Relaxed structures from a DFT study of an adlayer of atomic H on Si-terminated tetragonal WSi2(112)

They can include metastable forms and reference structures, such as a clean host or a free molecule. Learned potentials proposed many of the starting structures, and made any amorphous part.

A slab (H9Si60W24), relaxed in rev-vdW-DF2 with the first 48 atoms held:
93
Lattice="12.8777 0 0 -3.2607 9.6582 0 0 0 22.5" pbc="T T F"
Si 3.079 3.092 6
Si 9.518 3.092 6
Si -0.154 6.311 6
Si 6.285 6.311 6
Si 3.051 9.531 6
Si 9.49 9.531 6
Si 5.51 2.3 6.67
Si 11.949 2.3 6.67
Si 2.276 5.519 6.67
Si 8.715 5.519 6.67
Si -0.957 8.739 6.67
Si 5.482 8.739 6.67
W 1.479 1.485 7.322
W 7.918 1.485 7.322
W 4.685 4.705 7.322
W 11.124 4.705 7.322
W 1.451 7.924 7.322
W 7.89 7.924 7.322
Si 3.887 0.671 7.973
Si 10.326 0.671 7.973
Si 0.654 3.89 7.973
Si 7.093 3.89 7.973
Si 3.86 7.109 7.973
Si 10.299 7.109 7.973
Si 3.085 3.098 8.643
Si 9.524 3.098 8.643
Si -0.148 6.317 8.643
Si 6.29 6.317 8.643
Si 3.057 9.537 8.643
Si 9.496 9.537 8.643
W 5.493 2.283 9.294
W 11.932 2.283 9.294
W 2.26 5.503 9.294
W 8.699 5.503 9.294
W -0.973 8.722 9.294
W 5.465 8.722 9.294
Si 1.462 1.468 9.946
Si 7.901 1.468 9.946
Si 4.668 4.688 9.946
Si 11.107 4.688 9.946
Si 1.435 7.907 9.946
Si 7.874 7.907 9.946
Si 3.893 0.676 10.616
Si 10.332 0.676 10.616
Si 0.66 3.896 10.616
Si 7.099 3.896 10.616
Si 3.866 7.115 10.616
Si 10.304 7.115 10.616
W 3.09 3.087 11.278
W 9.525 3.08 11.274
W -0.144 6.327 11.269
W 6.269 6.328 11.273
W 3.051 9.524 11.289
W 9.486 9.542 11.276
Si 5.505 2.29 11.888
Si 11.942 2.292 11.884
Si 2.27 5.524 11.882
Si 8.712 5.527 11.877
Si -0.955 8.739 11.887
Si 5.488 8.725 11.898
Si 1.447 1.48 12.78
Si 7.903 1.493 12.768
Si 4.666 4.687 12.779
Si 11.097 4.688 12.786
Si 1.421 7.905 12.808
Si 7.864 7.904 12.816
W 0.666 3.908 13.124
W 7.112 3.914 13.134
W 10.311 7.121 13.127
W 10.355 0.701 13.244
W 3.878 7.114 13.239
W 3.905 0.695 13.253
Si 3.023 3.101 13.885
Si 9.467 3.114 13.891
Si -0.211 6.29 13.883
Si 6.267 6.282 13.882
Si 9.473 9.515 13.877
Si 3.018 9.561 13.872
Si 5.425 2.55 14.504
Si 11.921 2.476 14.5
Si 2.224 5.578 14.496
Si 8.683 5.647 14.498
Si -1.054 8.844 14.505
Si 5.324 8.969 14.509
H 3.674 0.524 14.977
H 10.115 0.483 14.966
H 3.644 7.017 14.969
H 11.884 2.386 16.004
H 5.395 2.457 16.007
H 2.192 5.522 15.995
H 8.633 5.595 16.004
H -1.067 8.758 16.002
H 5.322 8.841 16.002

A slab (H9Si60W24), relaxed in rev-vdW-DF2 with the first 48 atoms held:
93
Lattice="12.8777 0 0 -3.2607 9.6582 0 0 0 22.5" pbc="T T F"
Si 3.079 3.092 6
Si 9.518 3.092 6
Si -0.154 6.311 6
Si 6.285 6.311 6
Si 3.051 9.531 6
Si 9.49 9.531 6
Si 5.51 2.3 6.67
Si 11.949 2.3 6.67
Si 2.276 5.519 6.67
Si 8.715 5.519 6.67
Si -0.957 8.739 6.67
Si 5.482 8.739 6.67
W 1.479 1.485 7.322
W 7.918 1.485 7.322
W 4.685 4.705 7.322
W 11.124 4.705 7.322
W 1.451 7.924 7.322
W 7.89 7.924 7.322
Si 3.887 0.671 7.973
Si 10.326 0.671 7.973
Si 0.654 3.89 7.973
Si 7.093 3.89 7.973
Si 3.86 7.109 7.973
Si 10.299 7.109 7.973
Si 3.085 3.098 8.643
Si 9.524 3.098 8.643
Si -0.148 6.317 8.643
Si 6.29 6.317 8.643
Si 3.057 9.537 8.643
Si 9.496 9.537 8.643
W 5.493 2.283 9.294
W 11.932 2.283 9.294
W 2.26 5.503 9.294
W 8.699 5.503 9.294
W -0.973 8.722 9.294
W 5.465 8.722 9.294
Si 1.462 1.468 9.946
Si 7.901 1.468 9.946
Si 4.668 4.688 9.946
Si 11.107 4.688 9.946
Si 1.435 7.907 9.946
Si 7.874 7.907 9.946
Si 3.893 0.676 10.616
Si 10.332 0.676 10.616
Si 0.66 3.896 10.616
Si 7.099 3.896 10.616
Si 3.866 7.115 10.616
Si 10.304 7.115 10.616
W 3.074 3.11 11.28
W 9.51 3.102 11.277
W -0.137 6.296 11.275
W 6.28 6.302 11.285
W 3.063 9.527 11.274
W 9.496 9.54 11.267
Si 5.512 2.302 11.885
Si 11.953 2.295 11.884
Si 2.263 5.522 11.897
Si 8.708 5.512 11.887
Si -0.957 8.74 11.879
Si 5.468 8.738 11.89
Si 1.458 1.446 12.798
Si 7.914 1.45 12.787
Si 4.681 4.684 12.792
Si 11.102 4.687 12.783
Si 1.432 7.899 12.806
Si 7.889 7.909 12.758
W 3.901 0.684 13.126
W 10.347 0.686 13.128
W 10.322 7.127 13.132
W 0.663 3.903 13.243
W 3.886 7.136 13.236
W 7.115 3.91 13.252
Si 3.098 3.018 13.878
Si 9.523 3.042 13.886
Si -0.181 6.291 13.883
Si 6.317 6.293 13.881
Si 3.034 9.488 13.876
Si 9.472 9.469 13.887
Si 5.684 2.15 14.506
Si 11.992 2.262 14.496
Si 2.507 5.356 14.501
Si 8.927 5.467 14.506
Si 5.749 8.64 14.509
Si -0.818 8.685 14.49
H 0.537 3.689 14.971
H 6.934 3.679 14.976
H 3.729 6.871 14.96
H 5.571 2.148 16.003
H 11.94 2.227 15.995
H 2.398 5.349 15.996
H 8.848 5.415 16.01
H 5.619 8.629 16.01
H -0.881 8.669 15.997

A slab (H12Si60W24), relaxed in rev-vdW-DF2 with the first 48 atoms held:
96
Lattice="12.8777 0 0 -3.2607 9.6582 0 0 0 22.5" pbc="T T F"
Si 3.079 3.092 6
Si 9.518 3.092 6
Si -0.154 6.311 6
Si 6.285 6.311 6
Si 3.051 9.531 6
Si 9.49 9.531 6
Si 5.51 2.3 6.67
Si 11.949 2.3 6.67
Si 2.276 5.519 6.67
Si 8.715 5.519 6.67
Si -0.957 8.739 6.67
Si 5.482 8.739 6.67
W 1.479 1.485 7.322
W 7.918 1.485 7.322
W 4.685 4.705 7.322
W 11.124 4.705 7.322
W 1.451 7.924 7.322
W 7.89 7.924 7.322
Si 3.887 0.671 7.973
Si 10.326 0.671 7.973
Si 0.654 3.89 7.973
Si 7.093 3.89 7.973
Si 3.86 7.109 7.973
Si 10.299 7.109 7.973
Si 3.085 3.098 8.643
Si 9.524 3.098 8.643
Si -0.148 6.317 8.643
Si 6.29 6.317 8.643
Si 3.057 9.537 8.643
Si 9.496 9.537 8.643
W 5.493 2.283 9.294
W 11.932 2.283 9.294
W 2.26 5.503 9.294
W 8.699 5.503 9.294
W -0.973 8.722 9.294
W 5.465 8.722 9.294
Si 1.462 1.468 9.946
Si 7.901 1.468 9.946
Si 4.668 4.688 9.946
Si 11.107 4.688 9.946
Si 1.435 7.907 9.946
Si 7.874 7.907 9.946
Si 3.893 0.676 10.616
Si 10.332 0.676 10.616
Si 0.66 3.896 10.616
Si 7.099 3.896 10.616
Si 3.866 7.115 10.616
Si 10.304 7.115 10.616
W 3.077 3.087 11.295
W 9.516 3.087 11.296
W -0.156 6.306 11.296
W 6.283 6.307 11.295
W 3.049 9.526 11.296
W 9.488 9.526 11.295
Si 5.499 2.295 11.891
Si 11.938 2.295 11.891
Si 2.266 5.514 11.891
Si 8.705 5.514 11.892
Si -0.967 8.734 11.891
Si 5.472 8.734 11.891
Si 1.477 1.457 12.776
Si 7.916 1.457 12.779
Si 4.683 4.678 12.777
Si 11.122 4.677 12.777
Si 1.449 7.896 12.778
Si 7.889 7.896 12.775
W 3.901 0.686 13.229
W 10.34 0.686 13.229
W 0.669 3.905 13.229
W 7.107 3.906 13.229
W 3.874 7.125 13.229
W 10.312 7.125 13.229
Si 3.099 3.038 13.883
Si 9.539 3.04 13.882
Si -0.134 6.257 13.883
Si 6.306 6.259 13.883
Si 3.072 9.477 13.882
Si 9.509 9.476 13.883
Si -0.672 2.114 14.507
Si 5.766 2.114 14.507
Si 2.533 5.334 14.507
Si 8.969 5.335 14.507
Si -0.7 8.553 14.507
Si 5.736 8.555 14.507
H 3.792 0.418 14.957
H 10.235 0.42 14.957
H 0.561 3.639 14.957
H 6.999 3.639 14.958
H 3.765 6.859 14.957
H 10.204 6.857 14.957
H 5.632 2.123 16
H 12.068 2.125 16
H 2.396 5.346 15.999
H 8.834 5.345 16
H -0.835 8.562 16
H 5.599 8.568 16

A slab (H12Si60W24), relaxed in rev-vdW-DF2 with the first 48 atoms held:
96
Lattice="12.8777 0 0 -3.2607 9.6582 0 0 0 22.5" pbc="T T F"
Si 3.079 3.092 6
Si 9.518 3.092 6
Si -0.154 6.311 6
Si 6.285 6.311 6
Si 3.051 9.531 6
Si 9.49 9.531 6
Si 5.51 2.3 6.67
Si 11.949 2.3 6.67
Si 2.276 5.519 6.67
Si 8.715 5.519 6.67
Si -0.957 8.739 6.67
Si 5.482 8.739 6.67
W 1.479 1.485 7.322
W 7.918 1.485 7.322
W 4.685 4.705 7.322
W 11.124 4.705 7.322
W 1.451 7.924 7.322
W 7.89 7.924 7.322
Si 3.887 0.671 7.973
Si 10.326 0.671 7.973
Si 0.654 3.89 7.973
Si 7.093 3.89 7.973
Si 3.86 7.109 7.973
Si 10.299 7.109 7.973
Si 3.085 3.098 8.643
Si 9.524 3.098 8.643
Si -0.148 6.317 8.643
Si 6.29 6.317 8.643
Si 3.057 9.537 8.643
Si 9.496 9.537 8.643
W 5.493 2.283 9.294
W 11.932 2.283 9.294
W 2.26 5.503 9.294
W 8.699 5.503 9.294
W -0.973 8.722 9.294
W 5.465 8.722 9.294
Si 1.462 1.468 9.946
Si 7.901 1.468 9.946
Si 4.668 4.688 9.946
Si 11.107 4.688 9.946
Si 1.435 7.907 9.946
Si 7.874 7.907 9.946
Si 3.893 0.676 10.616
Si 10.332 0.676 10.616
Si 0.66 3.896 10.616
Si 7.099 3.896 10.616
Si 3.866 7.115 10.616
Si 10.304 7.115 10.616
W 3.102 3.083 11.287
W 9.498 3.09 11.294
W -0.164 6.328 11.291
W 6.275 6.308 11.299
W 3.048 9.524 11.304
W 9.497 9.531 11.329
Si 5.508 2.282 11.887
Si 11.944 2.281 11.913
Si 2.266 5.515 11.878
Si 8.709 5.505 11.894
Si -0.983 8.744 11.915
Si 5.477 8.724 11.896
Si 1.489 1.507 12.658
Si 11.091 4.693 12.738
Si 7.835 7.893 12.749
Si 7.902 1.485 12.773
Si 4.662 4.687 12.76
Si 1.436 7.896 12.756
W 0.668 3.909 13.124
W 3.903 0.687 13.232
W 10.353 0.684 13.236
W 7.104 3.899 13.242
W 10.314 7.125 13.238
W 3.86 7.109 13.251
Si 3.002 3.066 13.876
Si 9.466 3.102 13.888
Si -0.157 6.213 13.88
Si 6.228 6.33 13.896
Si 9.387 9.435 13.908
Si 3.006 9.547 13.888
Si 5.364 2.512 14.51
Si 11.773 2.661 14.517
Si 2.341 5.462 14.506
Si 8.538 5.761 14.511
Si -0.648 8.493 14.507
Si 5.304 9.011 14.515
H 0.675 0.678 14.757
H 3.556 0.538 14.943
H 10.176 0.504 14.97
H 6.864 3.791 14.972
H 10.139 6.926 14.968
H 3.597 7.054 14.978
H 5.333 2.409 16.005
H 11.766 2.51 16.018
H 2.277 5.417 16.005
H 8.534 5.642 16.005
H -0.771 8.506 16.003
H 5.308 8.872 16.008

A slab (H12Si60W24), relaxed in rev-vdW-DF2 with the first 48 atoms held:
96
Lattice="12.8777 0 0 -3.2607 9.6582 0 0 0 22.5" pbc="T T F"
Si 3.079 3.092 6
Si 9.518 3.092 6
Si -0.154 6.311 6
Si 6.285 6.311 6
Si 3.051 9.531 6
Si 9.49 9.531 6
Si 5.51 2.3 6.67
Si 11.949 2.3 6.67
Si 2.276 5.519 6.67
Si 8.715 5.519 6.67
Si -0.957 8.739 6.67
Si 5.482 8.739 6.67
W 1.479 1.485 7.322
W 7.918 1.485 7.322
W 4.685 4.705 7.322
W 11.124 4.705 7.322
W 1.451 7.924 7.322
W 7.89 7.924 7.322
Si 3.887 0.671 7.973
Si 10.326 0.671 7.973
Si 0.654 3.89 7.973
Si 7.093 3.89 7.973
Si 3.86 7.109 7.973
Si 10.299 7.109 7.973
Si 3.085 3.098 8.643
Si 9.524 3.098 8.643
Si -0.148 6.317 8.643
Si 6.29 6.317 8.643
Si 3.057 9.537 8.643
Si 9.496 9.537 8.643
W 5.493 2.283 9.294
W 11.932 2.283 9.294
W 2.26 5.503 9.294
W 8.699 5.503 9.294
W -0.973 8.722 9.294
W 5.465 8.722 9.294
Si 1.462 1.468 9.946
Si 7.901 1.468 9.946
Si 4.668 4.688 9.946
Si 11.107 4.688 9.946
Si 1.435 7.907 9.946
Si 7.874 7.907 9.946
Si 3.893 0.676 10.616
Si 10.332 0.676 10.616
Si 0.66 3.896 10.616
Si 7.099 3.896 10.616
Si 3.866 7.115 10.616
Si 10.304 7.115 10.616
W 6.289 6.293 11.24
W 3.081 3.081 11.281
W 9.523 3.09 11.281
W -0.158 6.311 11.285
W 3.043 9.549 11.275
W 9.503 9.542 11.269
Si 5.497 2.304 11.89
Si 11.944 2.3 11.895
Si 2.277 5.51 11.898
Si 8.685 5.538 11.891
Si -0.968 8.738 11.897
Si 5.513 8.706 11.881
Si 1.486 1.463 12.784
Si 7.904 1.456 12.776
Si 4.714 4.718 12.756
Si 11.123 4.677 12.789
Si 1.463 7.893 12.756
Si 7.763 7.767 13.037
W 3.895 7.134 13.122
W 3.913 0.69 13.233
W 10.334 0.683 13.227
W 0.688 3.915 13.234
W 7.122 3.907 13.21
W 10.312 7.128 13.221
Si 9.486 9.463 13.834
Si 9.547 3.046 13.874
Si 3.117 3.067 13.869
Si -0.121 6.255 13.877
Si 3.065 9.464 13.875
Si 6.17 6.183 14.255
Si -0.643 2.094 14.502
Si 5.753 2.151 14.495
Si 2.631 5.386 14.517
Si 8.927 5.354 14.485
Si -0.682 8.533 14.505
Si 5.551 8.682 14.471
H 6.952 3.677 14.936
H 10.221 6.845 14.947
H 3.738 0.447 14.959
H 10.238 0.458 14.957
H 0.559 3.631 14.959
H 6.094 6.067 15.766
H 5.648 2.14 15.992
H 12.097 2.1 15.995
H 2.532 5.343 16.02
H 8.795 5.385 15.979
H -0.835 8.556 15.997
H 5.522 8.645 15.973

A slab (H12Si60W24), relaxed in rev-vdW-DF2 with the first 48 atoms held:
96
Lattice="12.8777 0 0 -3.2607 9.6582 0 0 0 22.5" pbc="T T F"
Si 3.079 3.092 6
Si 9.518 3.092 6
Si -0.154 6.311 6
Si 6.285 6.311 6
Si 3.051 9.531 6
Si 9.49 9.531 6
Si 5.51 2.3 6.67
Si 11.949 2.3 6.67
Si 2.276 5.519 6.67
Si 8.715 5.519 6.67
Si -0.957 8.739 6.67
Si 5.482 8.739 6.67
W 1.479 1.485 7.322
W 7.918 1.485 7.322
W 4.685 4.705 7.322
W 11.124 4.705 7.322
W 1.451 7.924 7.322
W 7.89 7.924 7.322
Si 3.887 0.671 7.973
Si 10.326 0.671 7.973
Si 0.654 3.89 7.973
Si 7.093 3.89 7.973
Si 3.86 7.109 7.973
Si 10.299 7.109 7.973
Si 3.085 3.098 8.643
Si 9.524 3.098 8.643
Si -0.148 6.317 8.643
Si 6.29 6.317 8.643
Si 3.057 9.537 8.643
Si 9.496 9.537 8.643
W 5.493 2.283 9.294
W 11.932 2.283 9.294
W 2.26 5.503 9.294
W 8.699 5.503 9.294
W -0.973 8.722 9.294
W 5.465 8.722 9.294
Si 1.462 1.468 9.946
Si 7.901 1.468 9.946
Si 4.668 4.688 9.946
Si 11.107 4.688 9.946
Si 1.435 7.907 9.946
Si 7.874 7.907 9.946
Si 3.893 0.676 10.616
Si 10.332 0.676 10.616
Si 0.66 3.896 10.616
Si 7.099 3.896 10.616
Si 3.866 7.115 10.616
Si 10.304 7.115 10.616
W 6.269 6.298 11.247
W 3.083 3.093 11.291
W 9.519 3.08 11.28
W -0.137 6.305 11.277
W 3.052 9.532 11.287
W 9.493 9.556 11.268
Si 5.5 2.304 11.892
Si 11.943 2.298 11.885
Si 2.267 5.522 11.898
Si 8.683 5.532 11.882
Si -0.955 8.74 11.879
Si 5.499 8.704 11.884
Si 1.465 1.461 12.796
Si 7.926 1.467 12.758
Si 4.725 4.712 12.765
Si 11.109 4.688 12.776
Si 1.435 7.883 12.812
Si 7.794 7.783 12.983
W 10.307 7.126 13.122
W 3.901 0.685 13.234
W 10.348 0.687 13.227
W 0.668 3.916 13.228
W 7.14 3.911 13.222
W 3.888 7.141 13.225
Si 3.119 3.05 13.873
Si 9.548 3.067 13.874
Si -0.187 6.278 13.885
Si 3.071 9.495 13.861
Si 9.494 9.453 13.852
Si 6.222 6.162 14.245
Si 5.782 2.132 14.505
Si 12.142 2.173 14.493
Si 2.542 5.328 14.507
Si 8.956 5.42 14.484
Si -0.829 8.629 14.494
Si 5.66 8.635 14.474
H 6.945 3.662 14.944
H 3.675 6.878 14.945
H 3.815 0.426 14.963
H 10.166 0.49 14.954
H 0.563 3.664 14.957
H 6.061 6.048 15.749
H 5.642 2.135 15.997
H 12.054 2.145 15.989
H 2.412 5.341 16
H 8.858 5.423 15.989
H -0.922 8.626 15.992
H 5.578 8.613 15.973

A slab (H15Si60W24), relaxed in rev-vdW-DF2 with the first 48 atoms held:
99
Lattice="12.8777 0 0 -3.2607 9.6582 0 0 0 22.5" pbc="T T F"
Si 3.079 3.092 6
Si 9.518 3.092 6
Si -0.154 6.311 6
Si 6.285 6.311 6
Si 3.051 9.531 6
Si 9.49 9.531 6
Si 5.51 2.3 6.67
Si 11.949 2.3 6.67
Si 2.276 5.519 6.67
Si 8.715 5.519 6.67
Si -0.957 8.739 6.67
Si 5.482 8.739 6.67
W 1.479 1.485 7.322
W 7.918 1.485 7.322
W 4.685 4.705 7.322
W 11.124 4.705 7.322
W 1.451 7.924 7.322
W 7.89 7.924 7.322
Si 3.887 0.671 7.973
Si 10.326 0.671 7.973
Si 0.654 3.89 7.973
Si 7.093 3.89 7.973
Si 3.86 7.109 7.973
Si 10.299 7.109 7.973
Si 3.085 3.098 8.643
Si 9.524 3.098 8.643
Si -0.148 6.317 8.643
Si 6.29 6.317 8.643
Si 3.057 9.537 8.643
Si 9.496 9.537 8.643
W 5.493 2.283 9.294
W 11.932 2.283 9.294
W 2.26 5.503 9.294
W 8.699 5.503 9.294
W -0.973 8.722 9.294
W 5.465 8.722 9.294
Si 1.462 1.468 9.946
Si 7.901 1.468 9.946
Si 4.668 4.688 9.946
Si 11.107 4.688 9.946
Si 1.435 7.907 9.946
Si 7.874 7.907 9.946
Si 3.893 0.676 10.616
Si 10.332 0.676 10.616
Si 0.66 3.896 10.616
Si 7.099 3.896 10.616
Si 3.866 7.115 10.616
Si 10.304 7.115 10.616
W 3.071 3.083 11.315
W 9.508 3.09 11.33
W -0.17 6.298 11.326
W 6.281 6.315 11.39
W 3.044 9.52 11.353
W 9.503 9.535 11.356
Si 5.503 2.269 11.888
Si 11.952 2.28 11.883
Si 2.249 5.502 11.867
Si 8.689 5.521 11.899
Si -0.985 8.739 11.903
Si 5.485 8.714 11.925
Si 4.638 4.656 12.637
Si 1.411 7.897 12.65
Si 7.896 7.938 12.629
Si 1.501 1.491 12.673
Si 7.911 1.51 12.673
Si 11.11 4.692 12.709
W 10.365 0.701 13.242
W 3.907 0.676 13.261
W 0.655 3.892 13.265
W 7.097 3.901 13.272
W 3.833 7.091 13.275
W 10.312 7.118 13.263
Si 9.475 3.045 13.89
Si 3.023 3.079 13.88
Si -0.148 6.247 13.9
Si 6.255 6.175 13.938
Si 9.384 9.404 13.925
Si 2.977 9.574 13.921
Si 11.816 2.493 14.518
Si 5.314 2.571 14.543
Si 9.02 5.328 14.537
Si 2.292 5.504 14.527
Si -0.646 8.512 14.528
Si 5.244 9.19 14.513
H 4.729 6.45 14.721
H 3.019 7.758 14.708
H 0.611 0.597 14.88
H 6.966 7.135 14.875
H 10.216 0.377 14.963
H 3.551 0.592 14.972
H 0.501 3.639 14.987
H 6.952 3.634 14.995
H 10.095 7.005 14.996
H 11.797 2.358 16.013
H 5.273 2.459 16.038
H 8.868 5.319 16.03
H 2.281 5.46 16.029
H -0.789 8.527 16.022
H 5.278 8.858 15.979

A slab (H15Si60W24), relaxed in rev-vdW-DF2 with the first 48 atoms held:
99
Lattice="12.8777 0 0 -3.2607 9.6582 0 0 0 22.5" pbc="T T F"
Si 3.079 3.092 6
Si 9.518 3.092 6
Si -0.154 6.311 6
Si 6.285 6.311 6
Si 3.051 9.531 6
Si 9.49 9.531 6
Si 5.51 2.3 6.67
Si 11.949 2.3 6.67
Si 2.276 5.519 6.67
Si 8.715 5.519 6.67
Si -0.957 8.739 6.67
Si 5.482 8.739 6.67
W 1.479 1.485 7.322
W 7.918 1.485 7.322
W 4.685 4.705 7.322
W 11.124 4.705 7.322
W 1.451 7.924 7.322
W 7.89 7.924 7.322
Si 3.887 0.671 7.973
Si 10.326 0.671 7.973
Si 0.654 3.89 7.973
Si 7.093 3.89 7.973
Si 3.86 7.109 7.973
Si 10.299 7.109 7.973
Si 3.085 3.098 8.643
Si 9.524 3.098 8.643
Si -0.148 6.317 8.643
Si 6.29 6.317 8.643
Si 3.057 9.537 8.643
Si 9.496 9.537 8.643
W 5.493 2.283 9.294
W 11.932 2.283 9.294
W 2.26 5.503 9.294
W 8.699 5.503 9.294
W -0.973 8.722 9.294
W 5.465 8.722 9.294
Si 1.462 1.468 9.946
Si 7.901 1.468 9.946
Si 4.668 4.688 9.946
Si 11.107 4.688 9.946
Si 1.435 7.907 9.946
Si 7.874 7.907 9.946
Si 3.893 0.676 10.616
Si 10.332 0.676 10.616
Si 0.66 3.896 10.616
Si 7.099 3.896 10.616
Si 3.866 7.115 10.616
Si 10.304 7.115 10.616
W 9.51 3.083 11.336
W -0.162 6.303 11.336
W 3.043 9.522 11.336
W 3.081 3.094 11.354
W 6.287 6.314 11.354
W 9.492 9.533 11.354
Si 5.482 2.295 11.893
Si 11.944 2.273 11.893
Si 2.272 5.492 11.893
Si 8.688 5.515 11.893
Si -0.984 8.734 11.893
Si 5.478 8.712 11.893
Si 1.467 1.473 12.637
Si 4.673 4.693 12.638
Si 7.879 7.912 12.638
Si 7.899 1.467 12.701
Si 11.105 4.686 12.702
Si 1.433 7.906 12.701
W 3.896 0.682 13.263
W 10.338 0.678 13.263
W 0.666 3.897 13.263
W 7.101 3.901 13.263
W 3.871 7.117 13.263
W 10.308 7.12 13.263
Si 2.956 2.967 13.919
Si 9.466 3.038 13.904
Si 6.161 6.187 13.919
Si -0.206 6.257 13.904
Si 9.368 9.405 13.92
Si 2.999 9.477 13.904
Si 5.756 2.132 14.522
Si 11.784 2.541 14.521
Si 8.959 5.352 14.522
Si 2.111 5.76 14.522
Si -0.711 8.573 14.521
Si 5.317 8.979 14.521
H 0.598 0.6 14.87
H 3.805 3.82 14.867
H 7.008 7.042 14.868
H 10.246 0.398 14.987
H 3.611 0.595 14.986
H 0.582 3.615 14.986
H 6.815 3.807 14.986
H 3.782 6.837 14.986
H 10.03 7.023 14.987
H 5.599 2.139 16.015
H 11.793 2.387 16.014
H 8.805 5.359 16.015
H 2.12 5.603 16.015
H -0.864 8.58 16.014
H 5.326 8.822 16.014

A slab (H15Si60W24), relaxed in rev-vdW-DF2 with the first 48 atoms held:
99
Lattice="12.8777 0 0 -3.2607 9.6582 0 0 0 22.5" pbc="T T F"
Si 3.079 3.092 6
Si 9.518 3.092 6
Si -0.154 6.311 6
Si 6.285 6.311 6
Si 3.051 9.531 6
Si 9.49 9.531 6
Si 5.51 2.3 6.67
Si 11.949 2.3 6.67
Si 2.276 5.519 6.67
Si 8.715 5.519 6.67
Si -0.957 8.739 6.67
Si 5.482 8.739 6.67
W 1.479 1.485 7.322
W 7.918 1.485 7.322
W 4.685 4.705 7.322
W 11.124 4.705 7.322
W 1.451 7.924 7.322
W 7.89 7.924 7.322
Si 3.887 0.671 7.973
Si 10.326 0.671 7.973
Si 0.654 3.89 7.973
Si 7.093 3.89 7.973
Si 3.86 7.109 7.973
Si 10.299 7.109 7.973
Si 3.085 3.098 8.643
Si 9.524 3.098 8.643
Si -0.148 6.317 8.643
Si 6.29 6.317 8.643
Si 3.057 9.537 8.643
Si 9.496 9.537 8.643
W 5.493 2.283 9.294
W 11.932 2.283 9.294
W 2.26 5.503 9.294
W 8.699 5.503 9.294
W -0.973 8.722 9.294
W 5.465 8.722 9.294
Si 1.462 1.468 9.946
Si 7.901 1.468 9.946
Si 4.668 4.688 9.946
Si 11.107 4.688 9.946
Si 1.435 7.907 9.946
Si 7.874 7.907 9.946
Si 3.893 0.676 10.616
Si 10.332 0.676 10.616
Si 0.66 3.896 10.616
Si 7.099 3.896 10.616
Si 3.866 7.115 10.616
Si 10.304 7.115 10.616
W 3.072 3.085 11.313
W 9.515 3.094 11.32
W -0.17 6.301 11.327
W 6.274 6.302 11.343
W 3.059 9.525 11.399
W 9.497 9.527 11.364
Si 5.513 2.273 11.906
Si 11.953 2.276 11.887
Si 2.26 5.493 11.871
Si 8.691 5.51 11.877
Si -0.989 8.74 11.9
Si 5.456 8.742 11.929
Si 1.396 7.887 12.629
Si 1.492 1.498 12.664
Si 7.957 1.512 12.655
Si 4.653 4.681 12.664
Si 11.104 4.692 12.712
Si 7.891 7.89 12.66
W 10.372 0.691 13.245
W 3.899 0.677 13.254
W 0.653 3.897 13.26
W 7.099 3.909 13.261
W 3.839 7.087 13.288
W 10.303 7.117 13.275
Si 2.987 3.079 13.873
Si 9.462 3.053 13.879
Si 6.317 6.238 13.91
Si -0.17 6.258 13.902
Si 9.404 9.422 13.934
Si 2.909 9.536 13.948
Si 11.774 2.53 14.522
Si 5.232 2.661 14.536
Si 8.928 5.396 14.54
Si 2.194 5.599 14.529
Si 5.917 8.495 14.517
Si -0.685 8.552 14.527
H 3.154 8.024 14.698
H 0.682 0.621 14.839
H 4.342 6.345 14.8
H 7.141 0.582 14.88
H 10.089 0.499 14.968
H 3.566 0.609 14.97
H 0.464 3.642 14.981
H 6.957 3.558 14.972
H 10.088 7.003 15.006
H 11.756 2.401 16.018
H 5.231 2.523 16.03
H 8.822 5.336 16.035
H 2.198 5.533 16.029
H -0.815 8.549 16.022
H 5.606 8.527 15.988
